Relaxed point defects in TeGe2Se (P63mc)

Each is one defect in a periodic cell, named by the atoms that it adds and removes. Nearby atoms may have rearranged, and its site needn't be the most stable one. Unless it was free, the lattice is the bulk crystal's, which may come from another functional.

One Se vacancy (Ge28Se13Te14, charge +1, atomic moments summing to 0.5 μB), relaxed in r2SCAN+rVV10:
55
Lattice="-7.7765 6.7346 0 -9.7206 -3.3673 0 -1.9441 3.3673 15.8846" pbc="T T T"
Te -9.658 -1.128 0.001
Te -15.517 2.236 0.049
Te -7.77 2.261 0.02
Ge -1.976 1.082 1.442
Ge -13.538 1.021 1.485
Ge -9.73 1.109 1.518
Ge -5.922 1.058 1.547
Ge -11.674 4.456 1.466
Ge -7.824 4.548 1.511
Ge -7.78 -2.257 1.566
Ge -7.699 6.54 3.344
Ge -7.613 0.104 3.397
Ge -3.744 0.076 3.356
Ge -11.833 0.204 3.37
Ge -9.663 3.371 3.39
Ge -5.762 3.422 3.449
Ge -13.574 3.54 3.393
Se -15.551 2.271 4.702
Se -11.698 2.303 4.688
Se -7.736 2.261 4.695
Se -3.851 2.326 4.707
Se -9.67 5.625 4.674
Se -13.533 5.711 4.688
Te -9.747 1.138 7.945
Te -15.585 4.523 7.944
Te -9.738 7.884 7.949
Te -5.847 1.15 7.955
Te -13.636 1.151 7.964
Te -11.688 4.511 7.951
Te -7.8 4.51 7.953
Ge -11.653 2.3 9.479
Ge -7.766 2.295 9.475
Ge -3.872 2.299 9.484
Ge -17.487 5.668 9.486
Ge -13.597 5.666 9.476
Ge -9.711 5.667 9.474
Ge -5.829 5.675 9.478
Ge -11.726 -0.095 11.365
Ge -13.672 3.278 11.361
Ge -9.785 3.27 11.365
Ge -5.9 3.27 11.365
Ge -15.628 6.641 11.357
Ge -11.73 6.641 11.369
Ge -7.845 6.643 11.365
Se -9.732 1.067 12.667
Se -15.567 4.442 12.658
Se -11.671 4.436 12.667
Se -7.796 4.439 12.663
Se -3.895 4.444 12.66
Se -13.625 7.807 12.66
Se -9.728 7.81 12.669
Te -13.584 5.595 15.822
Te -5.823 5.595 15.824
Te -11.64 8.961 15.801
Te -7.759 2.234 15.857

One Se vacancy (Ge28Se13Te14, charge -1, atomic moments summing to 0.5 μB), loosely relaxed in r2SCAN+rVV10:
55
Lattice="-7.7765 6.7346 0 -9.7206 -3.3673 0 -1.9441 3.3673 15.8846" pbc="T T T"
Te -9.641 -1.115 0.011
Te -15.462 2.204 0.019
Te -7.715 2.243 0.035
Te -5.822 -1.106 0.058
Ge -13.516 0.934 1.54
Ge -1.953 1.023 1.457
Ge -9.675 1.139 1.496
Ge -15.569 4.407 1.536
Ge -11.647 4.459 1.497
Ge -7.752 4.608 1.568
Ge -6.126 0.971 1.788
Ge -3.764 0.103 3.335
Ge -11.674 0.19 3.399
Ge -9.628 3.431 3.398
Ge -5.73 3.446 3.372
Ge -13.611 3.533 3.411
Ge -7.746 6.904 3.442
Ge -7.893 -0.032 3.528
Se -15.548 2.293 4.659
Se -11.653 2.335 4.671
Se -7.749 2.279 4.679
Se -3.833 2.351 4.655
Se -13.602 5.703 4.686
Se -9.709 5.661 4.675
Te -13.628 1.138 7.935
Te -9.741 1.12 7.918
Te -5.852 1.138 7.931
Te -15.586 4.514 7.916
Te -11.686 4.503 7.93
Te -7.799 4.503 7.929
Te -9.738 7.877 7.928
Ge -11.643 2.282 9.459
Ge -7.763 2.28 9.461
Ge -3.872 2.283 9.467
Ge -13.588 5.649 9.462
Ge -17.475 5.65 9.474
Ge -9.701 5.653 9.463
Ge -5.818 5.661 9.458
Ge -11.738 -0.09 11.344
Ge -13.672 3.292 11.341
Ge -9.783 3.279 11.342
Ge -5.898 3.285 11.339
Ge -15.638 6.645 11.34
Ge -7.84 6.65 11.335
Ge -11.744 6.653 11.336
Se -15.562 4.433 12.648
Se -11.67 4.442 12.646
Se -7.79 4.439 12.64
Se -3.898 4.442 12.644
Se -13.621 7.81 12.639
Se -9.726 7.802 12.639
Se -9.73 1.066 12.653
Te -11.608 8.92 15.814
Te -5.789 5.545 15.871
Te -13.596 5.594 15.868

One Te vacancy (Ge28Se14Te13, charge -2), loosely relaxed in r2SCAN+rVV10:
55
Lattice="-7.7765 6.7346 0 -9.7206 -3.3673 0 -1.9441 3.3673 15.8846" pbc="T T T"
Te -3.752 2.183 0.047
Te -5.893 -1.164 0.112
Te -15.534 2.206 0.061
Te -11.593 2.238 0.148
Te -7.747 2.177 0.121
Te -9.686 5.639 0.079
Ge -1.514 1.292 1.379
Ge -8.021 -2.251 1.465
Ge -9.708 0.757 1.539
Ge -13.542 1.019 1.554
Ge -7.809 4.448 1.58
Ge -5.827 1.029 1.67
Ge -11.69 4.51 1.701
Ge -3.296 0.32 3.067
Ge -9.77 2.97 3.167
Ge -13.845 3.763 3.306
Ge -5.779 3.477 3.437
Ge -7.7 0.153 3.52
Ge -11.598 0.269 3.5
Ge -7.77 6.784 3.576
Se -3.803 2.33 4.642
Se -11.712 2.408 4.712
Se -7.795 2.378 4.746
Se -9.709 5.759 4.678
Se -9.733 -1.033 4.782
Se -15.499 2.306 4.776
Se -13.73 5.705 4.778
Te -13.649 1.134 7.911
Te -9.752 1.135 7.898
Te -5.868 1.136 7.906
Te -15.593 4.5 7.917
Te -11.706 4.509 7.893
Te -7.823 4.51 7.906
Te -9.76 7.865 7.913
Ge -11.654 2.292 9.431
Ge -7.776 2.289 9.436
Ge -3.885 2.29 9.449
Ge -17.506 5.656 9.445
Ge -13.608 5.652 9.442
Ge -5.834 5.658 9.45
Ge -9.725 5.655 9.451
Ge -11.739 -0.105 11.304
Ge -13.694 3.257 11.304
Ge -9.809 3.267 11.309
Ge -5.915 3.256 11.31
Ge -15.637 6.626 11.306
Ge -11.747 6.623 11.325
Ge -7.87 6.62 11.312
Se -9.756 1.067 12.618
Se -15.573 4.423 12.61
Se -11.689 4.416 12.629
Se -7.795 4.424 12.62
Se -3.897 4.431 12.617
Se -13.644 7.794 12.622
Se -9.743 7.794 12.623

One Te vacancy (Ge28Se14Te13, charge -1, atomic moments summing to 0.6 μB), relaxed in r2SCAN+rVV10:
55
Lattice="-7.7765 6.7346 0 -9.7206 -3.3673 0 -1.9441 3.3673 15.8846" pbc="T T T"
Te -5.906 -1.129 0.064
Te -11.592 2.227 0.087
Te -7.734 2.184 0.085
Te -3.782 2.23 0.055
Te -15.556 2.273 0.06
Te -9.675 5.66 0.073
Ge -1.589 1.293 1.424
Ge -7.939 -2.235 1.543
Ge -13.561 1.081 1.542
Ge -9.691 0.877 1.551
Ge -11.747 4.524 1.604
Ge -7.802 4.463 1.568
Ge -5.822 1.06 1.66
Ge -3.365 0.28 3.085
Ge -9.673 3.163 3.291
Ge -5.758 3.466 3.437
Ge -13.731 3.66 3.395
Ge -7.664 0.096 3.507
Ge -11.605 0.187 3.472
Ge -7.747 6.778 3.533
Se -9.694 5.69 4.647
Se -3.801 2.304 4.661
Se -11.713 2.386 4.695
Se -9.761 -1.061 4.776
Se -15.508 2.295 4.783
Se -7.749 2.328 4.753
Se -13.687 5.672 4.8
Te -13.65 1.125 7.905
Te -9.767 1.127 7.903
Te -5.872 1.13 7.911
Te -15.602 4.496 7.913
Te -11.707 4.503 7.911
Te -7.829 4.506 7.915
Te -9.769 7.857 7.904
Ge -11.667 2.286 9.435
Ge -7.783 2.284 9.435
Ge -3.891 2.283 9.443
Ge -17.512 5.647 9.437
Ge -13.617 5.648 9.441
Ge -9.73 5.655 9.45
Ge -5.839 5.656 9.44
Ge -11.751 -0.112 11.307
Ge -13.7 3.258 11.307
Ge -9.813 3.266 11.305
Ge -5.918 3.257 11.31
Ge -15.65 6.628 11.308
Ge -11.755 6.617 11.318
Ge -7.87 6.625 11.311
Se -9.763 1.07 12.617
Se -15.585 4.426 12.616
Se -11.698 4.412 12.63
Se -7.806 4.425 12.616
Se -3.906 4.432 12.622
Se -13.644 7.794 12.617
Se -9.754 7.792 12.622

One Ge vacancy (Ge27Se14Te14, charge -2), relaxed in r2SCAN+rVV10:
55
Lattice="-7.7765 6.7346 0 -9.7206 -3.3673 0 -1.9441 3.3673 15.8846" pbc="T T T"
Te -9.711 -1.131 0.02
Te -5.837 -1.119 0.034
Te -15.518 2.23 0.024
Te -11.635 2.244 0.016
Te -7.735 2.262 0.045
Te -9.686 5.602 0.032
Te -3.842 2.204 0.094
Ge -7.776 -2.269 1.577
Ge -13.622 1.098 1.577
Ge -9.732 1.073 1.553
Ge -5.865 1.087 1.623
Ge -1.958 1.09 1.646
Ge -7.772 4.448 1.612
Ge -11.677 4.465 1.552
Ge -3.835 -0.003 3.491
Ge -11.503 0.053 3.451
Ge -7.834 0.142 3.51
Ge -13.6 3.358 3.462
Ge -5.705 3.539 3.47
Ge -9.685 3.562 3.492
Se -9.694 -0.983 4.724
Se -3.849 2.25 4.716
Se -15.437 2.259 4.728
Se -11.647 2.295 4.697
Se -13.666 5.662 4.725
Se -7.759 2.371 4.76
Se -9.832 5.636 4.794
Te -13.612 1.131 7.895
Te -9.74 1.146 7.887
Te -5.849 1.144 7.886
Te -15.574 4.505 7.881
Te -11.694 4.499 7.9
Te -7.792 4.514 7.878
Te -9.738 7.883 7.874
Ge -11.641 2.29 9.441
Ge -7.759 2.299 9.417
Ge -3.861 2.289 9.426
Ge -17.475 5.663 9.415
Ge -13.594 5.664 9.423
Ge -9.701 5.666 9.409
Ge -5.806 5.662 9.417
Ge -11.726 -0.097 11.287
Ge -13.666 3.259 11.288
Ge -9.786 3.27 11.287
Ge -5.901 3.267 11.285
Ge -15.617 6.626 11.28
Ge -11.731 6.639 11.285
Ge -7.841 6.633 11.281
Se -9.719 1.066 12.596
Se -15.555 4.435 12.594
Se -11.667 4.436 12.598
Se -7.783 4.442 12.599
Se -3.896 4.434 12.6
Se -13.615 7.803 12.593
Se -9.723 7.802 12.592

One Ge vacancy (Ge27Se14Te14, charge -1, atomic moments summing to 0.7 μB), relaxed in r2SCAN+rVV10:
55
Lattice="-7.7765 6.7346 0 -9.7206 -3.3673 0 -1.9441 3.3673 15.8846" pbc="T T T"
Te -9.695 -1.145 0.034
Te -5.822 -1.132 -0.001
Te -15.526 2.226 0.041
Te -11.642 2.236 0.016
Te -7.747 2.243 0.002
Te -9.686 5.594 0.011
Te -3.844 2.225 0.056
Ge -9.716 1.086 1.534
Ge -11.67 4.471 1.528
Ge -7.734 -2.254 1.574
Ge -13.606 1.091 1.565
Ge -5.857 1.085 1.564
Ge -1.963 1.085 1.603
Ge -7.786 4.426 1.572
Ge -3.839 -0.003 3.499
Ge -11.503 0.078 3.479
Ge -7.826 0.139 3.529
Ge -13.597 3.384 3.49
Ge -5.704 3.517 3.474
Ge -9.695 3.559 3.505
Se -9.68 -0.971 4.723
Se -15.449 2.257 4.687
Se -11.649 2.31 4.727
Se -3.815 2.254 4.715
Se -13.668 5.682 4.747
Se -7.753 2.397 4.752
Se -9.806 5.659 4.761
Te -13.62 1.131 7.904
Te -9.743 1.146 7.902
Te -5.855 1.144 7.904
Te -15.579 4.5 7.889
Te -11.696 4.499 7.912
Te -7.797 4.512 7.898
Te -9.742 7.874 7.891
Ge -11.648 2.289 9.443
Ge -7.766 2.296 9.429
Ge -3.865 2.289 9.434
Ge -17.479 5.661 9.421
Ge -13.6 5.658 9.428
Ge -9.706 5.662 9.424
Ge -5.811 5.66 9.425
Ge -11.729 -0.102 11.295
Ge -13.668 3.259 11.295
Ge -9.79 3.267 11.297
Ge -5.904 3.264 11.293
Ge -15.62 6.626 11.286
Ge -11.735 6.635 11.293
Ge -7.843 6.63 11.289
Se -9.726 1.063 12.599
Se -15.563 4.433 12.595
Se -11.676 4.433 12.605
Se -7.787 4.437 12.604
Se -3.898 4.432 12.603
Se -13.62 7.8 12.597
Se -9.727 7.798 12.597

One interstitial Se atom (Ge28Se15Te14, charge -2), loosely relaxed in r2SCAN+rVV10:
57
Lattice="-7.7765 6.7346 0 -9.7206 -3.3673 0 -1.9441 3.3673 15.8846" pbc="T T T"
Ge -11.668 4.446 1.346
Ge -13.606 1.084 1.386
Ge -9.725 1.097 1.357
Ge -5.855 1.104 1.395
Ge -7.785 -2.286 1.482
Ge -2.003 1.073 1.494
Ge -7.77 4.429 1.451
Ge -11.538 0.13 3.148
Ge -3.955 0.032 3.175
Ge -7.745 0.251 3.21
Ge -13.465 3.394 3.189
Ge -5.625 3.443 3.227
Ge -9.691 3.456 3.187
Ge -7.658 6.821 3.823
Se -9.66 -0.713 4.535
Se -3.846 2.201 4.518
Se -11.568 2.26 4.488
Se -7.722 2.405 4.548
Se -10.127 5.498 4.518
Se -13.721 5.674 4.479
Se -15.099 2.154 4.57
Se -7.833 6.671 6.231
Te -15.548 4.499 8.004
Te -13.62 1.103 8.11
Te -9.724 1.151 8.109
Te -7.802 4.388 8.117
Te -11.731 4.506 8.098
Te -9.857 7.896 8.093
Te -5.884 1.119 8.175
Ge -11.648 2.284 9.629
Ge -17.491 5.629 9.562
Ge -9.707 5.651 9.594
Ge -5.828 5.663 9.575
Ge -3.894 2.286 9.706
Ge -13.637 5.603 9.684
Ge -7.757 2.264 9.754
Ge -11.747 -0.093 11.449
Ge -13.686 3.298 11.446
Ge -11.811 6.612 11.427
Ge -15.623 6.685 11.42
Ge -7.861 6.657 11.43
Ge -5.877 3.239 11.474
Ge -9.781 3.273 11.473
Se -15.593 4.428 12.721
Se -7.805 4.457 12.744
Se -9.687 7.829 12.742
Se -9.733 1.056 12.754
Se -11.664 4.432 12.778
Se -3.877 4.454 12.759
Se -13.616 7.804 12.812
Te -13.579 5.598 15.695
Te -9.681 5.646 15.725
Te -11.644 2.197 15.803
Te -7.812 2.238 15.769
Te -17.483 5.624 15.789
Te -5.755 5.583 15.768
Te -11.58 8.993 15.775

One interstitial Te atom (Ge28Se14Te15, charge -2), relaxed in r2SCAN+rVV10:
57
Lattice="-7.7765 6.7346 0 -9.7206 -3.3673 0 -1.9441 3.3673 15.8846" pbc="T T T"
Te -7.619 2.233 -0.001
Ge -13.34 1.13 1.114
Ge -1.851 1.198 1.191
Ge -5.315 2.59 1.33
Ge -11.65 4.395 1.333
Ge -15.346 4.472 1.432
Ge -7.877 4.496 1.448
Ge -9.555 0.992 1.536
Te -4.929 0.319 2.536
Ge -11.407 0.071 3.231
Ge -9.787 3.43 3.425
Ge -7.795 6.704 3.352
Ge -7.604 -0.212 3.537
Ge -13.677 3.354 3.508
Ge -6.118 3.291 3.829
Ge -3.034 1.342 3.998
Se -9.781 5.68 4.649
Se -9.762 -1.147 4.65
Se -11.712 2.144 4.674
Se -8.102 2.19 4.844
Se -6.012 5.642 4.752
Se -13.877 5.23 5.073
Se -4.492 2.528 5.49
Te -9.837 7.763 7.942
Te -9.848 1.026 7.988
Te -5.997 0.986 8.01
Te -13.712 1.089 8.034
Te -15.691 4.386 8.009
Te -11.783 4.391 7.976
Te -7.853 4.392 7.966
Ge -7.871 2.175 9.531
Ge -3.968 2.177 9.484
Ge -17.59 5.54 9.528
Ge -13.688 5.525 9.543
Ge -9.786 5.543 9.486
Ge -11.73 2.194 9.553
Ge -5.928 5.562 9.561
Ge -11.803 -0.216 11.289
Ge -13.754 3.201 11.34
Ge -9.878 3.17 11.328
Ge -5.992 3.171 11.348
Ge -11.805 6.533 11.316
Ge -7.924 6.529 11.346
Ge -15.732 6.576 11.318
Se -9.816 0.965 12.631
Se -11.749 4.328 12.634
Se -3.93 4.309 12.593
Se -15.664 4.394 12.628
Se -13.67 7.692 12.623
Se -9.811 7.703 12.632
Se -7.863 4.332 12.671
Te -5.313 5.786 15.222
Te -7.7 1.866 15.508
Te -13.01 5.614 15.65
Te -11.65 8.973 15.75
Te -11.377 2.235 15.756
Te -17.507 5.594 15.839

One interstitial Te atom (Ge28Se14Te15, charge -1, atomic moments summing to 0.7 μB), relaxed in r2SCAN+rVV10:
57
Lattice="-7.7765 6.7346 0 -9.7206 -3.3673 0 -1.9441 3.3673 15.8846" pbc="T T T"
Te -7.641 2.224 0
Ge -13.345 1.135 1.137
Ge -1.827 1.186 1.166
Ge -5.345 2.571 1.32
Ge -11.65 4.405 1.333
Ge -15.344 4.443 1.4
Ge -7.869 4.499 1.439
Ge -9.536 0.955 1.527
Te -5.015 0.29 2.524
Ge -11.407 0.097 3.241
Ge -7.76 6.72 3.349
Ge -9.811 3.489 3.404
Ge -13.645 3.403 3.492
Ge -7.645 -0.19 3.556
Ge -3.03 1.297 3.864
Ge -6.045 3.267 3.852
Se -9.807 -1.152 4.677
Se -11.67 2.201 4.68
Se -5.947 5.623 4.717
Se -9.756 5.748 4.668
Se -8.057 2.199 4.808
Se -13.913 5.243 5.084
Se -4.417 2.491 5.469
Te -9.848 1.023 7.993
Te -5.996 0.993 8.018
Te -13.719 1.089 8.044
Te -15.698 4.383 8.029
Te -11.785 4.395 7.979
Te -7.864 4.398 7.978
Te -9.842 7.773 7.957
Ge -11.732 2.197 9.549
Ge -7.878 2.183 9.529
Ge -3.974 2.181 9.497
Ge -17.592 5.542 9.538
Ge -13.688 5.525 9.543
Ge -9.795 5.551 9.492
Ge -5.93 5.557 9.572
Ge -11.804 -0.223 11.313
Ge -13.753 3.193 11.345
Ge -9.878 3.17 11.342
Ge -11.805 6.532 11.326
Ge -15.726 6.572 11.332
Ge -5.996 3.175 11.352
Ge -7.932 6.529 11.358
Se -9.822 0.958 12.636
Se -11.756 4.329 12.639
Se -3.943 4.317 12.611
Se -15.656 4.382 12.631
Se -13.675 7.696 12.622
Se -9.814 7.7 12.65
Se -7.875 4.331 12.673
Te -5.339 5.772 15.255
Te -7.699 1.862 15.493
Te -11.379 2.226 15.719
Te -13.054 5.592 15.685
Te -11.649 8.966 15.741
Te -17.498 5.569 15.815

One interstitial Ge atom (Ge29Se14Te14, charge +2), relaxed in r2SCAN+rVV10:
57
Lattice="-7.7765 6.7346 0 -9.7206 -3.3673 0 -1.9441 3.3673 15.8846" pbc="T T T"
Ge -7.783 -2.279 1.432
Ge -5.839 1.057 1.437
Ge -1.962 1.083 1.409
Ge -11.67 4.445 1.435
Ge -13.621 1.065 1.477
Ge -9.749 1.08 1.49
Ge -7.802 4.439 1.458
Ge -7.712 6.816 3.131
Ge -13.436 3.557 3.322
Ge -11.736 0.141 3.381
Ge -7.622 0.074 3.358
Ge -3.856 0.19 3.351
Ge -9.608 3.342 3.362
Ge -5.816 3.412 3.393
Se -9.712 -1.181 4.611
Se -15.625 2.33 4.586
Se -9.686 5.653 4.608
Se -7.755 2.245 4.702
Se -11.679 2.315 4.686
Se -3.901 2.329 4.719
Se -13.529 5.696 4.681
Ge -7.817 6.778 6.239
Te -13.634 1.149 7.987
Te -9.748 1.131 7.971
Te -5.849 1.126 8.026
Te -7.802 4.438 8.044
Te -15.515 4.54 8.022
Te -11.673 4.511 8.001
Te -9.81 7.884 8.04
Ge -11.652 2.28 9.514
Ge -17.493 5.673 9.521
Ge -5.811 5.662 9.523
Ge -7.778 2.17 9.573
Ge -3.966 2.358 9.578
Ge -9.706 5.64 9.55
Ge -13.483 5.685 9.602
Ge -11.704 -0.085 11.413
Ge -13.673 3.268 11.401
Ge -9.8 3.28 11.4
Ge -5.889 3.287 11.422
Ge -15.628 6.642 11.408
Ge -7.828 6.638 11.4
Ge -11.707 6.654 11.424
Se -9.731 1.063 12.708
Se -15.563 4.435 12.697
Se -11.681 4.434 12.693
Se -7.788 4.429 12.682
Se -3.89 4.437 12.707
Se -13.626 7.801 12.694
Se -9.709 7.8 12.708
Te -11.642 2.247 15.816
Te -7.736 2.222 15.799
Te -17.466 5.577 15.841
Te -13.593 5.582 15.833
Te -9.72 5.584 15.842
Te -5.847 5.6 15.805
Te -11.633 8.947 15.807

Te in place of one Ge atom (Ge27Se14Te15, charge +2), relaxed in r2SCAN+rVV10:
56
Lattice="-7.7765 6.7346 0 -9.7206 -3.3673 0 -1.9441 3.3673 15.8846" pbc="T T T"
Te -9.712 -1.15 0.017
Te -15.534 2.216 -0.001
Te -3.872 2.215 0.011
Te -9.703 5.593 0.026
Ge -7.804 -2.304 1.528
Ge -13.621 1.082 1.517
Ge -9.743 1.085 1.519
Ge -5.86 1.074 1.515
Ge -1.96 1.077 1.546
Ge -11.695 4.434 1.508
Ge -7.786 4.432 1.52
Ge -7.719 0.095 3.432
Ge -3.83 0.091 3.43
Ge -9.662 3.45 3.436
Ge -13.551 3.466 3.444
Ge -5.76 3.47 3.432
Ge -11.589 0.081 3.452
Ge -7.729 6.833 3.454
Se -15.542 2.303 4.745
Se -11.649 2.308 4.742
Se -7.772 2.298 4.721
Se -3.885 2.289 4.728
Se -13.593 5.683 4.732
Se -9.723 5.664 4.74
Se -9.69 -1.071 4.754
Te -9.894 7.789 7.745
Te -9.75 1.282 7.843
Te -13.608 1.121 7.904
Te -5.915 1.149 7.891
Te -15.418 4.436 7.877
Te -11.696 4.508 7.914
Te -7.789 4.524 7.924
Ge -3.887 2.255 9.395
Te -17.442 5.653 9.424
Ge -9.699 5.678 9.416
Ge -11.684 2.319 9.457
Ge -7.753 2.322 9.47
Ge -5.775 5.601 9.461
Ge -13.547 5.718 9.467
Ge -13.652 3.28 11.349
Ge -9.79 3.255 11.337
Ge -11.778 -0.116 11.37
Ge -5.885 3.264 11.363
Ge -11.701 6.63 11.373
Ge -7.859 6.61 11.359
Ge -15.513 6.677 11.371
Se -9.738 1.021 12.601
Se -15.571 4.445 12.616
Se -7.768 4.41 12.646
Se -11.658 4.417 12.663
Se -3.902 4.431 12.654
Se -13.566 7.817 12.697
Se -9.727 7.782 12.667
Te -7.781 2.22 15.882
Te -13.59 5.588 15.864
Te -9.709 5.58 15.872

Te in place of one Ge atom (Ge27Se14Te15, charge +1, atomic moments summing to 0.6 μB), loosely relaxed in r2SCAN+rVV10:
56
Lattice="-7.7765 6.7346 0 -9.7206 -3.3673 0 -1.9441 3.3673 15.8846" pbc="T T T"
Te -9.698 -1.146 0.025
Te -5.82 -1.143 0.014
Te -15.532 2.227 0.025
Te -11.647 2.227 0.02
Te -7.756 2.223 0.02
Te -3.864 2.228 0.021
Te -9.7 5.595 0.029
Ge -13.625 1.077 1.547
Ge -9.741 1.076 1.544
Ge -5.852 1.073 1.542
Ge -11.685 4.444 1.54
Ge -7.793 4.441 1.546
Ge -7.794 -2.295 1.552
Ge -1.96 1.076 1.551
Ge -11.585 0.088 3.433
Ge -7.713 0.098 3.428
Ge -3.816 0.096 3.425
Ge -13.546 3.469 3.432
Ge -9.658 3.453 3.413
Ge -5.763 3.468 3.419
Ge -7.712 6.84 3.43
Se -9.707 -1.074 4.745
Se -15.542 2.297 4.727
Se -11.644 2.298 4.726
Se -7.772 2.301 4.719
Se -3.887 2.3 4.718
Se -13.599 5.672 4.724
Se -9.712 5.65 4.713
Te -10.006 7.736 7.697
Te -9.757 1.291 7.839
Te -13.617 1.099 7.902
Te -5.946 1.147 7.907
Te -15.388 4.424 7.873
Te -11.685 4.498 7.933
Te -7.783 4.536 7.924
Ge -3.892 2.237 9.39
Te -17.446 5.622 9.395
Ge -9.701 5.684 9.418
Ge -11.687 2.3 9.451
Ge -7.775 2.318 9.476
Ge -5.767 5.591 9.461
Ge -13.545 5.707 9.476
Ge -13.658 3.287 11.341
Ge -9.803 3.269 11.331
Ge -7.848 6.627 11.347
Ge -11.767 -0.105 11.351
Ge -5.884 3.267 11.363
Ge -11.702 6.643 11.38
Ge -15.528 6.684 11.358
Se -9.756 1.027 12.593
Se -15.569 4.437 12.615
Se -7.758 4.418 12.64
Se -3.896 4.436 12.642
Se -11.665 4.421 12.663
Se -13.53 7.832 12.712
Se -9.711 7.787 12.658

Ge in place of one Se atom (Ge29Se13Te14, charge -2), relaxed in r2SCAN+rVV10:
56
Lattice="-7.7765 6.7346 0 -9.7206 -3.3673 0 -1.9441 3.3673 15.8846" pbc="T T T"
Te -9.697 -1.117 0.084
Te -5.813 -1.104 0.073
Te -15.469 2.22 0.06
Te -11.634 2.247 0.063
Te -3.878 2.224 0.116
Te -7.751 2.264 0.063
Te -9.671 5.605 0.057
Ge -9.733 1.088 1.617
Ge -1.949 1.063 1.622
Ge -15.602 4.41 1.609
Ge -11.686 4.461 1.565
Ge -7.745 4.493 1.599
Ge -13.532 1.029 1.677
Ge -5.967 1.039 1.701
Ge -3.842 0.134 3.426
Ge -13.5 3.492 3.421
Ge -9.615 3.526 3.4
Ge -5.749 3.501 3.407
Ge -11.455 0.08 3.521
Ge -7.704 7.017 3.516
Ge -7.848 0.061 3.55
Se -15.535 2.299 4.717
Se -11.645 2.342 4.714
Se -3.91 2.314 4.719
Se -7.772 2.36 4.719
Se -13.557 5.677 4.733
Se -9.712 5.688 4.712
Ge -9.69 -1.007 4.967
Te -9.75 1.114 7.828
Te -15.588 4.499 7.836
Te -9.75 7.864 7.842
Te -13.64 1.133 7.878
Te -5.874 1.127 7.87
Te -11.691 4.493 7.884
Te -7.802 4.495 7.884
Ge -11.644 2.275 9.407
Ge -7.782 2.275 9.408
Ge -3.875 2.283 9.4
Ge -13.606 5.648 9.401
Ge -17.485 5.652 9.374
Ge -9.712 5.666 9.411
Ge -5.829 5.672 9.405
Ge -11.755 -0.124 11.267
Ge -13.672 3.225 11.256
Ge -9.794 3.24 11.267
Ge -5.922 3.226 11.256
Ge -15.641 6.603 11.253
Ge -11.732 6.607 11.274
Ge -7.834 6.598 11.266
Se -9.728 1.045 12.573
Se -15.571 4.407 12.562
Se -11.686 4.412 12.585
Se -7.791 4.403 12.581
Se -3.913 4.413 12.582
Se -13.617 7.783 12.579
Se -9.74 7.782 12.574

Ge in place of one Se atom (Ge29Se13Te14, charge -1, atomic moments summing to 0.6 μB), loosely relaxed in r2SCAN+rVV10:
56
Lattice="-7.7765 6.7346 0 -9.7206 -3.3673 0 -1.9441 3.3673 15.8846" pbc="T T T"
Te -9.693 -1.116 0.048
Te -5.799 -1.11 0.032
Te -15.472 2.226 0.033
Te -11.631 2.239 0.029
Te -7.749 2.271 0.029
Te -9.661 5.596 0.021
Te -3.864 2.213 0.072
Ge -11.666 4.47 1.527
Ge -7.802 -2.304 1.568
Ge -13.526 1.037 1.624
Ge -9.708 1.096 1.577
Ge -5.938 1.058 1.636
Ge -1.936 1.074 1.583
Ge -7.731 4.503 1.567
Ge -3.82 0.118 3.423
Ge -13.526 3.508 3.422
Ge -9.632 3.508 3.42
Ge -5.757 3.486 3.415
Ge -7.845 0.051 3.533
Ge -11.499 0.095 3.565
Ge -7.688 6.986 3.557
Se -15.525 2.304 4.722
Se -7.738 2.339 4.718
Se -3.897 2.319 4.722
Se -11.641 2.367 4.723
Se -13.565 5.7 4.726
Se -9.714 5.684 4.728
Ge -9.694 -1.01 4.957
Te -13.644 1.126 7.894
Te -9.758 1.12 7.862
Te -5.878 1.124 7.889
Te -15.592 4.498 7.863
Te -11.697 4.49 7.897
Te -7.812 4.494 7.893
Te -9.756 7.863 7.872
Ge -11.653 2.278 9.421
Ge -7.783 2.281 9.419
Ge -3.886 2.28 9.415
Ge -17.496 5.649 9.397
Ge -13.609 5.647 9.417
Ge -9.72 5.659 9.421
Ge -5.834 5.662 9.413
Ge -11.752 -0.126 11.281
Ge -13.685 3.23 11.278
Ge -9.797 3.239 11.285
Ge -5.918 3.23 11.277
Ge -15.638 6.601 11.273
Ge -11.739 6.603 11.288
Ge -7.848 6.6 11.279
Se -9.739 1.042 12.585
Se -15.579 4.406 12.58
Se -11.689 4.41 12.594
Se -7.796 4.407 12.59
Se -3.917 4.412 12.592
Se -13.631 7.778 12.589
Se -9.743 7.779 12.585

Ge in place of one Te atom (Ge29Se14Te13, charge -2), loosely relaxed in r2SCAN+rVV10:
56
Lattice="-7.7765 6.7346 0 -9.7206 -3.3673 0 -1.9441 3.3673 15.8846" pbc="T T T"
Te -11.624 2.238 0.047
Te -3.855 2.229 0.033
Te -9.7 5.603 0.043
Te -5.817 -1.132 0.059
Te -15.551 2.239 0.057
Te -7.741 2.221 0.061
Ge -1.765 1.201 1.419
Ge -7.953 -2.186 1.464
Ge -9.731 0.91 1.492
Ge -13.62 1.073 1.556
Ge -5.846 1.07 1.595
Ge -11.686 4.446 1.598
Ge -7.804 4.444 1.574
Ge -3.563 0.228 3.239
Ge -13.753 3.629 3.295
Ge -7.701 0.097 3.428
Ge -11.551 0.207 3.415
Ge -9.693 3.355 3.372
Ge -5.738 3.458 3.414
Ge -7.722 6.83 3.415
Se -9.733 -1.063 4.725
Se -15.554 2.293 4.709
Se -11.633 2.329 4.721
Se -7.759 2.293 4.727
Se -3.85 2.315 4.698
Se -13.662 5.667 4.695
Se -9.691 5.685 4.678
Te -13.636 1.134 7.926
Te -9.754 1.13 7.93
Te -5.86 1.128 7.924
Te -15.58 4.499 7.925
Te -11.697 4.502 7.92
Te -7.809 4.501 7.932
Te -9.75 7.874 7.923
Ge -11.65 2.292 9.463
Ge -7.76 2.285 9.464
Ge -3.877 2.284 9.464
Ge -17.483 5.653 9.465
Ge -13.604 5.656 9.463
Ge -9.719 5.661 9.462
Ge -5.82 5.654 9.465
Ge -11.738 -0.105 11.342
Ge -13.68 3.259 11.346
Ge -9.809 3.254 11.344
Ge -5.907 3.27 11.328
Ge -15.629 6.628 11.331
Ge -11.741 6.621 11.33
Ge -7.854 6.628 11.328
Se -15.574 4.43 12.642
Se -7.786 4.426 12.636
Se -13.627 7.796 12.632
Se -9.745 7.788 12.639
Se -9.74 1.058 12.655
Se -11.68 4.424 12.659
Se -3.903 4.428 12.654
Ge -11.622 2.259 15.878
